Relaxed structures: bilayer SiAs

The layers stand free in vacuum.

One layer alone (6 As and 6 Si atoms), relaxed in r2SCAN+rVV10:
12
Lattice="3.6622 0 0 -1.8311 10.5876 0 0 0 25.92" pbc="T T F"
As 0 6.507 14.105
As 1.831 9.832 14.722
As 1.831 3.173 14.769
Si 1.831 7.517 15.234
Si 0 4.543 15.437
Si 0 10.222 16.205
Si 1.831 1.893 16.803
Si 1.831 7.573 17.571
Si 0 4.598 17.773
As 0 8.942 18.239
As 0 2.282 18.286
As 1.831 5.609 18.902
